Relaxed structures from a DFT study of Au on Mo's site in free-standing monolayer 2H-MoTe2

They can include metastable forms and reference structures, such as a clean host or a free molecule. Learned potentials proposed many of the starting structures, and made any amorphous part.

A slab (AuMo35Te72, net moment 3 μB), relaxed in r2SCAN+rVV10:
108
Lattice="21.2375 0 0 -10.6187 18.3922 0 0 0 20" pbc="T T F"
Te -1.776 5.22 8.089
Te 1.791 5.233 8.107
Te 3.575 2.043 8.21
Te 7.097 2.037 8.22
Te 10.623 2.05 8.208
Te 14.155 2.032 8.22
Te 0.02 2.216 8.212
Te 5.312 5.135 8.212
Te 8.853 5.113 8.216
Te 12.393 5.109 8.222
Te 15.933 5.114 8.212
Te -3.554 8.202 8.207
Te 0 8.217 8.212
Te 3.552 8.218 8.195
Te 7.088 8.187 8.216
Te 10.619 8.181 8.23
Te 14.15 8.179 8.211
Te -5.315 11.243 8.226
Te 5.302 11.241 8.226
Te 8.847 11.249 8.248
Te 12.382 11.248 8.25
Te -1.774 11.258 8.203
Te 1.761 11.26 8.206
Te -7.057 14.291 8.224
Te -3.536 14.301 8.244
Te -0.006 14.305 8.212
Te 3.52 14.294 8.241
Te 7.033 14.276 8.23
Te -5.239 17.328 8.165
Te 5.224 17.316 8.171
Te -1.754 17.37 8.215
Te 1.752 17.368 8.225
Te 17.709 2.015 8.255
Te 10.613 14.318 8.307
Te 8.726 17.349 8.347
Te -8.746 17.386 8.35
Mo -1.804 3.302 9.947
Mo 1.848 3.27 9.926
Mo 10.614 0.015 10.013
Mo 5.33 3.085 9.993
Mo 8.864 3.066 10.009
Mo 12.389 3.056 10.012
Mo 15.914 3.074 10.003
Mo -3.505 6.148 9.989
Mo -0.007 6.131 9.968
Mo 7.085 6.148 10.006
Mo 10.62 6.13 10.014
Mo 14.169 6.143 10.007
Mo 3.516 6.186 9.988
Mo -1.783 9.225 9.999
Mo 1.786 9.226 9.999
Mo 5.311 9.199 10.013
Mo 8.844 9.198 10.026
Mo 12.398 9.191 10.025
Mo 15.914 9.196 10.012
Mo -3.533 12.246 10.019
Mo 3.522 12.247 10.022
Mo -7.063 12.266 10.037
Mo -0.009 12.267 10.012
Mo 7.049 12.251 10.039
Mo -5.31 15.334 10.037
Mo -1.752 15.332 10.017
Mo 1.744 15.323 10.02
Mo 5.279 15.323 10.044
Mo -6.844 18.383 10.036
Mo -3.529 18.364 10.013
Mo 3.531 18.369 10.022
Mo 10.614 12.247 10.057
Mo -8.751 15.246 10.084
Mo 8.731 15.22 10.092
Mo 6.844 18.318 10.055
Au 10.604 17.696 10.193
Te 0.008 1.984 11.479
Te 17.742 2.066 11.749
Te 7.082 2.05 11.791
Te 14.163 2.046 11.804
Te 3.529 2.093 11.759
Te 10.62 2.054 11.813
Te 5.297 5.131 11.779
Te 8.846 5.111 11.802
Te 12.398 5.108 11.799
Te 15.949 5.118 11.788
Te -1.749 5.178 11.843
Te 1.761 5.171 11.812
Te -3.539 8.181 11.793
Te 0.001 8.185 11.764
Te 3.536 8.193 11.806
Te 7.075 8.171 11.814
Te 10.62 8.168 11.813
Te 14.163 8.166 11.819
Te -5.297 11.223 11.819
Te -1.766 11.239 11.816
Te 1.751 11.24 11.815
Te 5.283 11.218 11.824
Te 8.834 11.224 11.833
Te 12.398 11.224 11.829
Te -3.518 14.294 11.805
Te -0.009 14.299 11.821
Te 3.497 14.284 11.817
Te -1.752 17.375 11.812
Te 1.741 17.373 11.81
Te 6.988 14.235 11.886
Te -7.013 14.257 11.881
Te 10.619 14.285 11.853
Te -8.613 17.321 11.884
Te -5.213 17.342 11.894
Te 5.189 17.324 11.911
Te 8.604 17.28 11.895

A slab (AuMo35Te72, charge +1, net moment 2 μB), relaxed in r2SCAN+rVV10:
108
Lattice="21.2375 0 0 -10.6187 18.3922 0 0 0 20" pbc="T T F"
Te -1.787 5.182 8.103
Te 1.792 5.228 8.088
Te 3.576 2.034 8.197
Te 7.097 2.032 8.209
Te 14.136 2.041 8.217
Te 17.649 2.035 8.186
Te 10.616 2.05 8.201
Te 0.014 2.242 8.159
Te 5.311 5.131 8.202
Te 8.847 5.114 8.209
Te 12.378 5.115 8.209
Te 15.912 5.125 8.199
Te -3.554 8.195 8.195
Te -0.002 8.207 8.202
Te 3.554 8.213 8.191
Te 7.087 8.188 8.207
Te 10.614 8.185 8.225
Te 14.142 8.185 8.205
Te -5.313 11.24 8.224
Te 5.312 11.245 8.226
Te -1.767 11.253 8.199
Te 1.77 11.258 8.203
Te 8.852 11.253 8.248
Te 12.379 11.252 8.247
Te -7.052 14.287 8.226
Te -3.529 14.297 8.241
Te 0.004 14.305 8.21
Te 3.535 14.304 8.244
Te 7.051 14.288 8.23
Te -5.231 17.32 8.163
Te 5.249 17.337 8.197
Te -1.749 17.368 8.215
Te 1.759 17.371 8.216
Te 10.617 14.329 8.319
Te -8.749 17.38 8.363
Te 8.745 17.373 8.358
Mo 19.369 3.194 9.925
Mo 1.83 3.252 9.903
Mo 10.624 0.016 10.01
Mo 5.329 3.079 9.982
Mo 8.856 3.064 10.003
Mo 12.375 3.069 10.006
Mo 15.915 3.08 9.995
Mo -3.523 6.14 9.978
Mo -0.002 6.111 9.953
Mo 7.078 6.149 9.999
Mo 10.613 6.134 10.008
Mo 14.151 6.145 10
Mo 3.51 6.17 9.979
Mo -1.784 9.214 9.991
Mo 1.784 9.218 9.992
Mo 5.316 9.197 10.009
Mo 8.84 9.199 10.024
Mo 12.392 9.196 10.022
Mo 15.916 9.187 10.005
Mo -3.528 12.242 10.016
Mo -7.066 12.261 10.037
Mo 0 12.263 10.008
Mo 3.531 12.251 10.02
Mo 7.062 12.263 10.041
Mo -5.303 15.327 10.038
Mo -1.746 15.328 10.016
Mo 1.754 15.332 10.019
Mo 5.307 15.33 10.047
Mo -6.842 18.373 10.035
Mo -3.528 18.366 10.011
Mo 3.528 18.38 10.019
Mo 17.504 0.029 10.051
Mo 10.616 12.252 10.063
Mo 8.735 15.248 10.103
Mo -8.739 15.25 10.096
Au 10.611 17.733 10.227
Te 0.01 1.955 11.475
Te 3.524 2.093 11.746
Te 7.078 2.05 11.789
Te 10.613 2.057 11.811
Te 14.148 2.059 11.796
Te 17.695 2.097 11.795
Te -1.758 5.132 11.793
Te 1.755 5.15 11.801
Te 5.293 5.125 11.772
Te 8.839 5.112 11.797
Te 12.385 5.116 11.8
Te 15.931 5.13 11.781
Te -3.537 8.17 11.788
Te -0.002 8.167 11.754
Te 3.534 8.183 11.797
Te 7.073 8.168 11.815
Te 10.615 8.168 11.811
Te 14.158 8.168 11.813
Te -5.291 11.214 11.815
Te -1.759 11.229 11.81
Te 1.758 11.234 11.811
Te 5.289 11.218 11.821
Te 8.835 11.222 11.837
Te 12.4 11.222 11.833
Te -3.507 14.287 11.806
Te 0.001 14.296 11.818
Te 3.509 14.292 11.815
Te -1.745 17.375 11.808
Te 1.748 17.377 11.814
Te -6.997 14.243 11.887
Te 6.997 14.239 11.897
Te 10.622 14.289 11.863
Te -8.589 17.307 11.889
Te -5.202 17.337 11.896
Te 8.594 17.295 11.912
Te 5.213 17.352 11.884

A slab (AuMo35Te72, charge +1, net moment 4 μB), relaxed in r2SCAN+rVV10:
108
Lattice="21.2375 0 0 -10.6187 18.3922 0 0 0 20" pbc="T T F"
Te -1.777 5.189 8.136
Te 1.777 5.193 8.13
Te 3.549 2.047 8.227
Te 7.09 2.043 8.214
Te 14.146 2.044 8.215
Te 10.618 2.052 8.2
Te 17.682 2.05 8.219
Te 5.309 5.123 8.212
Te 8.849 5.111 8.212
Te 12.387 5.112 8.211
Te 15.926 5.124 8.212
Te -3.548 8.192 8.202
Te 0 8.193 8.221
Te 3.548 8.193 8.203
Te 7.084 8.175 8.203
Te 10.618 8.175 8.215
Te 14.153 8.175 8.203
Te -5.303 11.229 8.212
Te -1.764 11.245 8.201
Te 1.766 11.245 8.201
Te 5.304 11.23 8.212
Te 8.846 11.234 8.22
Te 12.392 11.234 8.22
Te -7.027 14.265 8.184
Te -3.522 14.294 8.226
Te 0.001 14.301 8.203
Te 3.523 14.295 8.226
Te 7.028 14.266 8.184
Te -5.229 17.331 8.158
Te 5.232 17.335 8.163
Te -1.751 17.372 8.212
Te 1.753 17.372 8.211
Te 0.002 2.164 8.302
Te 10.618 14.3 8.252
Te -8.698 17.337 8.265
Te 8.697 17.337 8.262
Mo 10.62 0.018 10.007
Mo 5.326 3.079 10.003
Mo 8.858 3.062 10.006
Mo 12.378 3.065 10.006
Mo 15.913 3.079 10.003
Mo -1.852 3.247 9.983
Mo 1.845 3.261 9.984
Mo 0.001 6.114 9.993
Mo 7.078 6.143 10.005
Mo 10.619 6.131 10.007
Mo 14.157 6.142 10.005
Mo -3.519 6.152 9.999
Mo 3.517 6.152 9.999
Mo -1.784 9.213 10.002
Mo 1.784 9.213 10.002
Mo 5.319 9.191 10.006
Mo 8.841 9.191 10.01
Mo 12.395 9.192 10.01
Mo 15.919 9.19 10.006
Mo -3.529 12.244 10.008
Mo 3.531 12.245 10.009
Mo 10.619 12.24 10.019
Mo -7.061 12.257 10.013
Mo 0.001 12.262 10.006
Mo 7.062 12.258 10.014
Mo -8.736 15.22 10.028
Mo 8.737 15.225 10.028
Mo -5.301 15.326 10.015
Mo -1.749 15.327 10.008
Mo 1.751 15.329 10.009
Mo 5.303 15.327 10.015
Mo -6.872 18.368 10.018
Mo -3.531 18.374 10.008
Mo 3.53 18.376 10.008
Mo 6.879 18.382 10.018
Au 10.617 17.705 10.063
Te 0.002 2.086 11.598
Te 7.087 2.047 11.797
Te 14.149 2.048 11.796
Te 3.538 2.062 11.777
Te 10.618 2.053 11.812
Te 17.695 2.066 11.785
Te 5.304 5.123 11.793
Te 8.847 5.111 11.799
Te 12.389 5.112 11.8
Te 15.931 5.125 11.793
Te -1.769 5.173 11.847
Te -3.543 8.186 11.803
Te 0 8.184 11.777
Te 3.544 8.186 11.802
Te 7.081 8.171 11.811
Te 10.618 8.172 11.803
Te 14.156 8.171 11.811
Te -5.298 11.223 11.807
Te -1.762 11.239 11.81
Te 1.763 11.239 11.81
Te 5.299 11.224 11.807
Te 8.842 11.227 11.808
Te 12.396 11.228 11.808
Te -3.515 14.291 11.796
Te 0.001 14.298 11.812
Te 3.517 14.292 11.796
Te 10.618 14.289 11.799
Te -8.658 17.313 11.813
Te 8.656 17.313 11.816
Te -1.749 17.373 11.803
Te 1.751 17.373 11.805
Te 1.768 5.178 11.853
Te -7.014 14.253 11.854
Te 7.016 14.255 11.853
Te -5.218 17.334 11.87
Te 5.222 17.337 11.865

A slab (AuMo35Te72, charge +1), relaxed in r2SCAN+rVV10:
108
Lattice="21.2375 0 0 -10.6187 18.3922 0 0 0 20" pbc="T T F"
Te 0 2.239 8.047
Te 3.593 2.057 8.198
Te 10.617 2.053 8.222
Te 17.647 2.052 8.2
Te -1.777 5.107 8.155
Te 1.781 5.112 8.161
Te 5.323 5.123 8.211
Te 8.854 5.114 8.222
Te 12.381 5.113 8.224
Te 15.912 5.12 8.207
Te -3.546 8.176 8.202
Te 0 8.172 8.201
Te 3.546 8.179 8.199
Te 7.087 8.183 8.211
Te 10.617 8.187 8.225
Te 14.147 8.182 8.207
Te -5.314 11.243 8.222
Te -1.769 11.243 8.205
Te 1.767 11.243 8.208
Te 5.311 11.243 8.222
Te 8.853 11.262 8.235
Te 12.38 11.262 8.236
Te -7.056 14.307 8.223
Te -3.534 14.31 8.249
Te -0.001 14.309 8.219
Te 3.532 14.309 8.247
Te 7.051 14.305 8.225
Te -5.249 17.355 8.217
Te -1.757 17.381 8.235
Te 1.756 17.381 8.237
Te 5.247 17.352 8.215
Te 7.09 2.051 8.252
Te 14.147 2.051 8.251
Te 10.617 14.366 8.325
Te -8.75 17.447 8.399
Te 8.744 17.438 8.403
Mo 10.617 0.022 10.032
Mo 1.882 3.123 9.98
Mo 5.305 3.093 10.027
Mo 8.866 3.076 10.029
Mo 12.372 3.072 10.029
Mo 15.933 3.093 10.027
Mo 19.354 3.126 9.983
Mo -0.003 6.1 9.971
Mo 3.542 6.144 9.999
Mo 7.085 6.145 10.013
Mo 10.617 6.142 10.018
Mo 14.154 6.145 10.012
Mo 17.694 6.132 9.997
Mo -1.772 9.195 9.994
Mo 1.774 9.194 9.995
Mo 5.312 9.193 10.007
Mo 8.84 9.21 10.018
Mo 12.395 9.207 10.018
Mo 15.919 9.191 10.005
Mo -3.532 12.247 10.016
Mo 3.531 12.249 10.017
Mo -7.073 12.275 10.03
Mo -0.002 12.259 10.01
Mo 7.069 12.274 10.031
Mo 10.616 12.261 10.05
Mo -1.75 15.334 10.028
Mo 1.751 15.332 10.028
Mo -3.528 18.378 10.04
Mo 3.531 18.379 10.04
Mo 3.743 0.084 10.065
Mo 17.487 0.079 10.066
Mo -8.718 15.285 10.102
Mo -5.315 15.328 10.051
Mo 5.31 15.329 10.052
Mo 8.713 15.281 10.103
Au 10.616 17.656 10.275
Te -0.001 1.88 11.454
Te 7.086 2.062 11.815
Te 10.617 2.059 11.839
Te 14.15 2.062 11.816
Te -1.776 5.124 11.796
Te 1.776 5.123 11.792
Te 5.312 5.142 11.811
Te 8.85 5.126 11.818
Te 12.386 5.126 11.815
Te 15.924 5.141 11.812
Te -3.537 8.171 11.793
Te 0 8.157 11.774
Te 3.536 8.175 11.799
Te 7.076 8.181 11.812
Te 10.617 8.186 11.809
Te 14.159 8.18 11.813
Te -5.298 11.22 11.809
Te -1.762 11.222 11.807
Te 1.76 11.223 11.806
Te 5.294 11.221 11.812
Te 8.839 11.235 11.828
Te 12.395 11.234 11.826
Te -3.513 14.288 11.814
Te -0.001 14.29 11.824
Te 3.51 14.288 11.817
Te 10.617 14.305 11.847
Te -1.748 17.374 11.832
Te 1.748 17.374 11.829
Te 3.553 2.098 11.857
Te 17.685 2.092 11.858
Te -7.004 14.242 11.897
Te 6.999 14.24 11.897
Te -8.569 17.297 11.948
Te 5.226 17.349 11.899
Te -5.229 17.351 11.896
Te 8.565 17.29 11.953

A slab (AuMo35Te72, charge +1, net moment 6 μB), relaxed in r2SCAN+rVV10:
108
Lattice="21.2375 0 0 -10.6187 18.3922 0 0 0 20" pbc="T T F"
Te -1.777 5.24 8.082
Te 1.778 5.24 8.081
Te -5.211 17.307 8.149
Te 5.211 17.307 8.15
Te 7.085 2.026 8.211
Te 10.619 2.045 8.211
Te 14.152 2.026 8.211
Te 0 2.249 8.203
Te 5.305 5.115 8.211
Te 8.85 5.104 8.217
Te 12.388 5.104 8.217
Te 15.932 5.115 8.211
Te -3.556 8.205 8.202
Te 0 8.225 8.206
Te 3.556 8.205 8.202
Te 7.087 8.178 8.213
Te 10.619 8.179 8.224
Te 14.151 8.178 8.213
Te -5.31 11.239 8.219
Te 5.309 11.239 8.219
Te 8.853 11.246 8.244
Te 12.384 11.245 8.244
Te -1.767 11.253 8.205
Te 1.767 11.252 8.205
Te -7.031 14.277 8.223
Te -3.52 14.284 8.234
Te 0 14.299 8.21
Te 3.52 14.284 8.234
Te 7.031 14.277 8.224
Te -1.751 17.36 8.22
Te 1.751 17.36 8.22
Te 3.532 2.012 8.258
Te 17.705 2.011 8.258
Te 10.619 14.326 8.302
Te -8.724 17.363 8.337
Te 8.724 17.363 8.337
Mo -1.815 3.329 9.939
Mo 1.815 3.33 9.939
Mo 10.619 0.006 10.013
Mo 5.337 3.074 9.999
Mo 8.846 3.054 10.01
Mo 12.392 3.053 10.01
Mo 15.901 3.073 9.999
Mo 7.079 6.137 10.007
Mo 10.619 6.132 10.014
Mo 14.159 6.137 10.007
Mo -3.506 6.158 9.989
Mo 0.001 6.151 9.969
Mo 3.506 6.157 9.989
Mo -1.785 9.22 10
Mo 1.784 9.219 10
Mo 5.32 9.202 10.013
Mo 8.844 9.189 10.024
Mo 12.394 9.189 10.024
Mo 15.918 9.202 10.013
Mo -7.057 12.249 10.036
Mo -3.529 12.238 10.02
Mo 3.529 12.239 10.02
Mo 7.058 12.249 10.036
Mo 0 12.264 10.013
Mo -5.271 15.321 10.039
Mo -1.751 15.315 10.019
Mo 1.751 15.314 10.019
Mo 5.271 15.32 10.039
Mo -6.815 18.297 10.044
Mo 6.816 18.297 10.044
Mo -3.528 18.364 10.017
Mo 3.527 18.365 10.017
Mo 10.619 12.251 10.052
Mo -8.725 15.235 10.079
Mo 8.725 15.236 10.079
Au 10.619 17.717 10.173
Te 0 2.016 11.47
Te 3.497 2.058 11.73
Te 17.741 2.058 11.73
Te 7.074 2.039 11.806
Te 10.619 2.049 11.811
Te 14.163 2.039 11.806
Te 5.29 5.116 11.786
Te 8.844 5.103 11.803
Te 12.394 5.103 11.803
Te 15.947 5.115 11.786
Te -1.751 5.189 11.846
Te 1.752 5.189 11.847
Te -3.542 8.183 11.799
Te 0 8.194 11.774
Te 3.542 8.183 11.799
Te 7.076 8.164 11.816
Te 10.619 8.167 11.817
Te 14.162 8.164 11.816
Te -5.293 11.219 11.826
Te -1.76 11.234 11.817
Te 1.76 11.234 11.817
Te 5.293 11.219 11.826
Te 8.841 11.224 11.831
Te 12.397 11.224 11.83
Te -3.502 14.275 11.818
Te 0 14.293 11.824
Te 3.502 14.275 11.819
Te 10.619 14.298 11.842
Te -1.745 17.365 11.812
Te 1.745 17.364 11.812
Te -6.992 14.244 11.879
Te 6.992 14.245 11.879
Te -8.611 17.301 11.879
Te -5.182 17.317 11.919
Te 5.182 17.317 11.918
Te 8.612 17.301 11.879

A slab (AuMo35Te72, charge +2, net moment 3 μB), relaxed in HSE06:
108
Lattice="21.0747 0 0 -10.5374 18.2512 0 0 0 20" pbc="T T F"
Te -1.776 5.129 8.117
Te 1.776 5.128 8.117
Te 3.579 2.028 8.192
Te 7.053 2.027 8.227
Te 10.537 2.037 8.208
Te 14.022 2.027 8.226
Te 17.496 2.029 8.192
Te 0 2.215 8.182
Te 5.285 5.095 8.211
Te 8.789 5.08 8.218
Te 12.286 5.08 8.218
Te 15.79 5.094 8.212
Te -3.525 8.126 8.206
Te 0 8.113 8.223
Te 3.525 8.126 8.206
Te 7.039 8.124 8.212
Te 10.538 8.126 8.231
Te 14.036 8.124 8.212
Te -5.27 11.149 8.232
Te 5.27 11.149 8.231
Te -1.754 11.155 8.211
Te 1.754 11.155 8.211
Te 8.787 11.167 8.248
Te 12.288 11.167 8.248
Te -6.993 14.174 8.224
Te -3.505 14.189 8.25
Te 0 14.188 8.218
Te 3.505 14.189 8.249
Te 6.993 14.174 8.223
Te -5.199 17.202 8.192
Te -1.738 17.236 8.223
Te 1.738 17.236 8.223
Te 5.199 17.202 8.191
Te 10.538 14.223 8.316
Te -8.658 17.238 8.347
Te 8.66 17.239 8.347
Mo 1.869 3.171 9.939
Mo 19.206 3.17 9.939
Mo 3.723 0.036 10.043
Mo 10.537 0.019 10.013
Mo 17.352 0.036 10.042
Mo 8.798 3.048 10.01
Mo 12.277 3.048 10.01
Mo 5.29 3.066 9.999
Mo 15.784 3.065 9.999
Mo 0 6.022 9.968
Mo -3.492 6.091 9.989
Mo 3.492 6.091 9.989
Mo 7.032 6.104 10.005
Mo 10.537 6.093 10.012
Mo 14.043 6.104 10.005
Mo -1.771 9.128 9.998
Mo 1.771 9.128 9.998
Mo 5.28 9.115 10.01
Mo 8.774 9.132 10.022
Mo 12.301 9.132 10.023
Mo 15.795 9.114 10.01
Mo -3.503 12.148 10.018
Mo 3.503 12.148 10.018
Mo -7.012 12.172 10.035
Mo 0 12.159 10.011
Mo 7.011 12.172 10.034
Mo -5.273 15.213 10.039
Mo -1.736 15.212 10.018
Mo 1.737 15.212 10.018
Mo 5.272 15.213 10.039
Mo -3.498 18.233 10.018
Mo 3.498 18.233 10.018
Mo 10.537 12.161 10.055
Mo -8.66 15.145 10.088
Mo 8.66 15.145 10.087
Au 10.538 17.626 10.203
Te 0 1.928 11.483
Te 7.042 2.041 11.791
Te 10.537 2.042 11.812
Te 14.032 2.04 11.791
Te 3.539 2.078 11.796
Te 17.536 2.077 11.796
Te -1.751 5.08 11.809
Te 1.751 5.081 11.809
Te 5.271 5.096 11.783
Te 8.783 5.08 11.799
Te 12.292 5.08 11.799
Te 15.804 5.096 11.783
Te -3.511 8.106 11.793
Te 0 8.083 11.753
Te 3.512 8.106 11.792
Te 7.027 8.11 11.812
Te 10.537 8.113 11.806
Te 14.048 8.11 11.813
Te -5.252 11.128 11.81
Te -1.746 11.137 11.807
Te 1.747 11.137 11.806
Te 5.252 11.128 11.81
Te 8.77 11.142 11.826
Te 12.304 11.142 11.826
Te -3.485 14.179 11.801
Te 0 14.181 11.812
Te 3.485 14.179 11.801
Te 10.537 14.187 11.844
Te -1.731 17.24 11.808
Te 1.731 17.24 11.808
Te -6.946 14.132 11.883
Te 6.946 14.132 11.882
Te -8.521 17.17 11.876
Te -5.169 17.213 11.878
Te 5.17 17.213 11.877
Te 8.521 17.17 11.875

A slab (AuMo35Te72, charge +1, net moment 2 μB), relaxed in HSE06:
108
Lattice="21.0747 0 0 -10.5374 18.2512 0 0 0 20" pbc="T T F"
Te -1.773 5.133 8.124
Te 1.775 5.182 8.099
Te 3.549 2.014 8.229
Te 7.045 2.013 8.219
Te 10.535 2.033 8.211
Te 14.022 2.025 8.228
Te 17.504 2.025 8.2
Te 0.01 2.198 8.195
Te 5.27 5.09 8.216
Te 8.778 5.073 8.224
Te 12.281 5.077 8.22
Te 15.788 5.089 8.214
Te -3.525 8.127 8.208
Te -0.002 8.133 8.221
Te 3.527 8.144 8.206
Te 7.033 8.124 8.216
Te 10.532 8.122 8.236
Te 14.034 8.121 8.217
Te -5.268 11.146 8.236
Te -1.751 11.159 8.211
Te 1.758 11.164 8.213
Te 5.271 11.155 8.235
Te -6.987 14.171 8.233
Te -3.496 14.179 8.248
Te 0.006 14.188 8.22
Te 6.994 14.175 8.231
Te -5.176 17.179 8.163
Te -1.73 17.231 8.226
Te 1.743 17.233 8.221
Te 5.204 17.203 8.202
Te 8.784 11.165 8.255
Te 12.287 11.165 8.255
Te 3.508 14.19 8.251
Te 10.538 14.218 8.326
Te 8.665 17.233 8.35
Te -8.66 17.234 8.361
Mo 1.811 3.246 9.925
Mo 19.213 3.166 9.942
Mo 10.549 0.013 10.012
Mo 17.364 0.029 10.049
Mo 8.789 3.034 10.008
Mo 12.276 3.046 10.01
Mo 5.303 3.057 9.991
Mo 15.783 3.059 10.001
Mo -3.496 6.092 9.988
Mo -0.004 6.054 9.967
Mo 3.48 6.116 9.988
Mo 7.022 6.105 10.005
Mo 10.533 6.086 10.013
Mo 14.039 6.098 10.006
Mo -1.771 9.137 9.999
Mo 1.771 9.142 9.999
Mo 5.279 9.124 10.013
Mo 8.77 9.129 10.026
Mo 12.298 9.128 10.026
Mo 15.795 9.111 10.011
Mo -3.496 12.143 10.02
Mo -7.007 12.164 10.039
Mo 0.004 12.162 10.012
Mo 3.504 12.153 10.021
Mo 7.007 12.171 10.04
Mo -5.252 15.201 10.039
Mo -1.729 15.204 10.018
Mo 1.741 15.212 10.019
Mo 5.268 15.211 10.044
Mo -6.766 18.205 10.038
Mo -3.494 18.222 10.014
Mo 3.494 18.233 10.019
Mo 10.536 12.156 10.061
Mo -8.66 15.134 10.092
Mo 8.661 15.136 10.096
Au 10.533 17.598 10.207
Te 0.011 1.937 11.495
Te 3.505 2.068 11.738
Te 7.03 2.028 11.79
Te 10.533 2.037 11.808
Te 14.031 2.039 11.792
Te 17.544 2.078 11.795
Te -1.748 5.089 11.801
Te 1.743 5.116 11.82
Te 5.255 5.085 11.773
Te 8.771 5.07 11.792
Te 12.287 5.076 11.799
Te 15.804 5.092 11.781
Te -3.51 8.105 11.791
Te -0.002 8.1 11.755
Te 3.511 8.118 11.794
Te 7.021 8.106 11.814
Te 10.533 8.107 11.806
Te 14.047 8.106 11.811
Te -5.248 11.124 11.811
Te -1.743 11.139 11.808
Te 1.748 11.144 11.809
Te 5.25 11.132 11.815
Te 8.768 11.138 11.829
Te 12.305 11.138 11.828
Te -3.475 14.171 11.803
Te 0.005 14.182 11.813
Te 3.485 14.181 11.806
Te 10.541 14.182 11.848
Te -1.725 17.237 11.802
Te 1.734 17.238 11.811
Te -6.938 14.131 11.88
Te 6.944 14.131 11.888
Te -8.517 17.171 11.871
Te -5.147 17.193 11.901
Te 5.17 17.216 11.875
Te 8.526 17.164 11.894

A slab (AuMo35Te72, charge +1, net moment 2 μB), relaxed in HSE06:
108
Lattice="21.0747 0 0 -10.5374 18.2512 0 0 0 20" pbc="T T F"
Te -1.778 5.153 8.127
Te 1.768 5.197 8.083
Te 7.034 2.011 8.222
Te 10.533 2.032 8.209
Te 14.026 2.027 8.232
Te 17.513 2.024 8.205
Te 0.009 2.235 8.191
Te 5.263 5.079 8.215
Te 8.772 5.067 8.229
Te 12.28 5.074 8.22
Te 15.788 5.091 8.21
Te -3.527 8.135 8.206
Te -0.003 8.144 8.216
Te 3.527 8.14 8.213
Te 7.031 8.116 8.214
Te 10.531 8.116 8.233
Te 14.034 8.118 8.219
Te -5.265 11.145 8.231
Te -1.748 11.162 8.212
Te 1.76 11.165 8.211
Te 5.271 11.151 8.229
Te 12.291 11.158 8.25
Te -6.976 14.164 8.225
Te -3.489 14.176 8.246
Te 0.01 14.19 8.217
Te 6.993 14.169 8.226
Te -5.167 17.17 8.15
Te -1.729 17.232 8.232
Te 1.747 17.234 8.221
Te 5.205 17.202 8.195
Te 3.512 1.998 8.264
Te 8.783 11.156 8.253
Te 3.51 14.189 8.251
Te 10.538 14.206 8.314
Te 8.657 17.221 8.334
Te -8.653 17.226 8.357
Mo 19.218 3.194 9.942
Mo 1.79 3.299 9.934
Mo 10.553 0.017 10.013
Mo 17.365 0.02 10.043
Mo 8.785 3.025 10.01
Mo 12.272 3.044 10.01
Mo 5.297 3.056 9.998
Mo 15.789 3.068 10
Mo -3.507 6.104 9.989
Mo 0.001 6.073 9.967
Mo 3.477 6.104 9.991
Mo 7.01 6.099 10.006
Mo 10.532 6.084 10.013
Mo 14.04 6.093 10.006
Mo -1.77 9.14 9.998
Mo 1.767 9.145 9.999
Mo 5.284 9.125 10.013
Mo 8.768 9.118 10.024
Mo 12.294 9.124 10.023
Mo 15.797 9.116 10.01
Mo -3.496 12.142 10.019
Mo 3.509 12.15 10.02
Mo -7.003 12.157 10.035
Mo 0.009 12.166 10.011
Mo 7.004 12.167 10.036
Mo -5.239 15.202 10.038
Mo -1.725 15.199 10.018
Mo 1.742 15.212 10.018
Mo 5.273 15.213 10.04
Mo -6.751 18.157 10.042
Mo -3.502 18.219 10.017
Mo 3.503 18.229 10.018
Mo 10.539 12.149 10.054
Mo -8.655 15.105 10.082
Mo 8.666 15.128 10.085
Au 10.527 17.598 10.185
Te 0.009 1.971 11.472
Te 3.473 2.048 11.717
Te 7.023 2.023 11.794
Te 10.532 2.036 11.812
Te 14.036 2.039 11.787
Te 17.551 2.073 11.787
Te -1.753 5.111 11.801
Te 1.737 5.14 11.843
Te 5.248 5.078 11.782
Te 8.767 5.066 11.789
Te 12.286 5.074 11.799
Te 15.803 5.094 11.786
Te -3.513 8.114 11.793
Te -0.003 8.112 11.76
Te 3.512 8.118 11.789
Te 7.019 8.101 11.814
Te 10.532 8.104 11.807
Te 14.046 8.105 11.807
Te -5.248 11.124 11.812
Te -1.74 11.143 11.807
Te 1.752 11.146 11.809
Te 5.253 11.131 11.816
Te 8.769 11.133 11.821
Te 12.306 11.135 11.824
Te -3.47 14.166 11.804
Te 0.009 14.182 11.815
Te 3.49 14.181 11.801
Te 10.538 14.174 11.839
Te -1.722 17.236 11.799
Te 1.739 17.238 11.81
Te -6.933 14.126 11.878
Te 6.95 14.131 11.88
Te -8.531 17.162 11.853
Te -5.137 17.18 11.917
Te 5.177 17.213 11.874
Te 8.537 17.161 11.881
